Relaxed structures: NaHf2N3

In NaHf2N3, one Na atom in 4 was replaced by K, Sr or Ag. All runs used one cell of 24 atoms, in which the atoms and the lattice relaxed.

NaHf2N3 (P-3m1), relaxed in r2SCAN (our DFT code):
{"group": "P-3m1", "cell": {"a": 3.238, "c": 8.315}, "sites": [["Hf", "2d", "1/3", "2/3", 0.6711], ["N", "1b", 0, 0, 0.5], ["N", "2d", "1/3", "2/3", 0.2122], ["Na", "1a", 0, 0, 0]]}

NaHf2N3 (P-3m1), relaxed in r2SCAN+SOC (our DFT code):
{"group": "P-3m1", "cell": {"a": 3.236, "c": 8.313}, "sites": [["Hf", "2d", "1/3", "2/3", 0.671], ["N", "1b", 0, 0, 0.5], ["N", "2d", "1/3", "2/3", 0.2123], ["Na", "1a", 0, 0, 0]]}

NaHf2N3 (P-3m1), relaxed in HSE12s+SOC (our DFT code):
{"group": "P-3m1", "cell": {"a": 3.234, "c": 8.315}, "sites": [["Hf", "2d", "1/3", "2/3", 0.3292], ["N", "1b", 0, 0, 0.5], ["N", "2d", "1/3", "2/3", 0.7863], ["Na", "1a", 0, 0, 0]]}

K substituting for Na in NaHf2N3 (P-3m1), 1 in 4, relaxed in r2SCAN (our DFT code):
{"group": "P-3m1", "cell": {"a": 6.493, "c": 8.561}, "sites": [["Hf", "2d", "1/3", "2/3", 0.6666], ["Hf", "6i", 0.1671, 0.3341, 0.3342], ["K", "1a", 0, 0, 0], ["N", "1b", 0, 0, 0.5], ["N", "2d", "1/3", "2/3", 0.2177], ["N", "3f", 0, 0.5, 0.5], ["N", "6i", 0.1673, 0.3347, 0.7777], ["Na", "3e", 0, 0.5, 0]]}

K substituting for Na in NaHf2N3 (P-3m1), 1 in 4, relaxed in PBEsol (our DFT code):
{"group": "P-3m1", "cell": {"a": 6.462, "c": 8.52}, "sites": [["Hf", "2d", "1/3", "2/3", 0.666], ["Hf", "6i", 0.1671, 0.3341, 0.3349], ["K", "1a", 0, 0, 0], ["N", "1b", 0, 0, 0.5], ["N", "2d", "1/3", "2/3", 0.2174], ["N", "3f", 0, 0.5, 0.5], ["N", "6i", 0.1672, 0.3345, 0.7783], ["Na", "3e", 0, 0.5, 0]]}

K substituting for Na in NaHf2N3 (P-3m1), 1 in 4, relaxed in r2SCAN+SOC (our DFT code):
{"group": "P-3m1", "cell": {"a": 6.489, "c": 8.559}, "sites": [["Hf", "2d", "1/3", "2/3", 0.6666], ["Hf", "6i", 0.1671, 0.3341, 0.3342], ["K", "1a", 0, 0, 0], ["N", "1b", 0, 0, 0.5], ["N", "2d", "1/3", "2/3", 0.2177], ["N", "3f", 0, 0.5, 0.5], ["N", "6i", 0.1674, 0.3347, 0.7776], ["Na", "3e", 0, 0.5, 0]]}

K substituting for Na in NaHf2N3 (P-3m1), 1 in 4, relaxed in HSE12s+SOC (our DFT code):
{"group": "P-3m1", "cell": {"a": 6.483, "c": 8.555}, "sites": [["Hf", "2d", "1/3", "2/3", 0.6664], ["Hf", "6i", 0.167, 0.3341, 0.3344], ["K", "1a", 0, 0, 0], ["N", "1b", 0, 0, 0.5], ["N", "2d", "1/3", "2/3", 0.219], ["N", "3f", 0, 0.5, 0.5], ["N", "6i", 0.1673, 0.3346, 0.7766], ["Na", "3e", 0, 0.5, 0]]}

Sr substituting for Na in NaHf2N3 (P-3m1), 1 in 4, relaxed in r2SCAN (our DFT code):
{"group": "P-3m1", "cell": {"a": 6.483, "c": 8.439}, "sites": [["Hf", "2d", "1/3", "2/3", 0.6708], ["Hf", "6i", 0.168, 0.336, 0.336], ["N", "1b", 0, 0, 0.5], ["N", "2d", "1/3", "2/3", 0.216], ["N", "3f", 0, 0.5, 0.5], ["N", "6i", 0.1659, 0.3319, 0.7879], ["Na", "3e", 0, 0.5, 0], ["Sr", "1a", 0, 0, 0]]}

Sr substituting for Na in NaHf2N3 (P-3m1), 1 in 4, relaxed in PBEsol (our DFT code):
{"group": "P-3m1", "cell": {"a": 6.451, "c": 8.397}, "sites": [["Hf", "2d", "1/3", "2/3", 0.6694], ["Hf", "6i", 0.1679, 0.3358, 0.3364], ["N", "1b", 0, 0, 0.5], ["N", "2d", "1/3", "2/3", 0.2155], ["N", "3f", 0, 0.5, 0.5], ["N", "6i", 0.1658, 0.3316, 0.7886], ["Na", "3e", 0, 0.5, 0], ["Sr", "1a", 0, 0, 0]]}

Sr substituting for Na in NaHf2N3 (P-3m1), 1 in 4, relaxed in r2SCAN+SOC (our DFT code):
{"group": "P-3m1", "cell": {"a": 6.48, "c": 8.437}, "sites": [["Hf", "2d", "1/3", "2/3", 0.6707], ["Hf", "6i", 0.168, 0.336, 0.336], ["N", "1b", 0, 0, 0.5], ["N", "2d", "1/3", "2/3", 0.2161], ["N", "3f", 0, 0.5, 0.5], ["N", "6i", 0.1659, 0.3319, 0.7878], ["Na", "3e", 0, 0.5, 0], ["Sr", "1a", 0, 0, 0]]}

Ag substituting for Na in NaHf2N3 (P-3m1), 1 in 4, relaxed in r2SCAN (our DFT code):
{"group": "P-3m1", "cell": {"a": 6.49, "c": 8.305}, "sites": [["Ag", "1a", 0, 0, 0], ["Hf", "2d", "1/3", "2/3", 0.6683], ["Hf", "6i", 0.1665, 0.333, 0.3277], ["N", "1b", 0, 0, 0.5], ["N", "2d", "1/3", "2/3", 0.2122], ["N", "3f", 0, 0.5, 0.5], ["N", "6i", 0.1682, 0.3364, 0.786], ["Na", "3e", 0, 0.5, 0]]}

Ag substituting for Na in NaHf2N3 (P-3m1), 1 in 4, relaxed in PBEsol (our DFT code):
{"group": "P-3m1", "cell": {"a": 6.461, "c": 8.242}, "sites": [["Ag", "1a", 0, 0, 0], ["Hf", "2d", "1/3", "2/3", 0.6678], ["Hf", "6i", 0.1664, 0.3328, 0.3279], ["N", "1b", 0, 0, 0.5], ["N", "2d", "1/3", "2/3", 0.2116], ["N", "3f", 0, 0.5, 0.5], ["N", "6i", 0.1683, 0.3365, 0.7873], ["Na", "3e", 0, 0.5, 0]]}

Ag substituting for Na in NaHf2N3 (P-3m1), 1 in 4, relaxed in LDA (VASP):
{"group": "P-3m1", "cell": {"a": 6.409, "c": 8.11}, "sites": [["Ag", "1a", 0, 0, 0], ["Hf", "2d", "1/3", "2/3", 0.6688], ["Hf", "6i", 0.1664, 0.3328, 0.3268], ["N", "1b", 0, 0, 0.5], ["N", "2d", "1/3", "2/3", 0.2096], ["N", "3f", 0, 0.5, 0.5], ["N", "6i", 0.1683, 0.3366, 0.7894], ["Na", "3e", 0, 0.5, 0]]}

Ag substituting for Na in NaHf2N3 (P-3m1), 1 in 4, relaxed in r2SCAN+SOC (our DFT code):
{"group": "P-3m1", "cell": {"a": 6.486, "c": 8.303}, "sites": [["Ag", "1a", 0, 0, 0], ["Hf", "2d", "1/3", "2/3", 0.6683], ["Hf", "6i", 0.1665, 0.333, 0.3277], ["N", "1b", 0, 0, 0.5], ["N", "2d", "1/3", "2/3", 0.2123], ["N", "3f", 0, 0.5, 0.5], ["N", "6i", 0.1682, 0.3364, 0.7859], ["Na", "3e", 0, 0.5, 0]]}

Ag substituting for Na in NaHf2N3 (P-3m1), 1 in 4, relaxed in HSE12s+SOC (our DFT code):
{"group": "P-3m1", "cell": {"a": 6.48, "c": 8.313}, "sites": [["Ag", "1a", 0, 0, 0], ["Hf", "2d", "1/3", "2/3", 0.6682], ["Hf", "6i", 0.1665, 0.3331, 0.3283], ["N", "1b", 0, 0, 0.5], ["N", "2d", "1/3", "2/3", 0.214], ["N", "3f", 0, 0.5, 0.5], ["N", "6i", 0.168, 0.336, 0.7843], ["Na", "3e", 0, 0.5, 0]]}
